Relaxed crystal structures

MoSbAs (C2/m), relaxed in r2SCAN:
{"group": "C2/m", "cell": {"a": 9.561, "b": 3.453, "c": 8.032, "beta": 120.68}, "sites": [["Mo", "4i", 0.1653, 0, 0.2166], ["Sb", "4i", 0.4063, 0, 0.1137], ["As", "4i", 0.1428, 0, 0.5282]]}
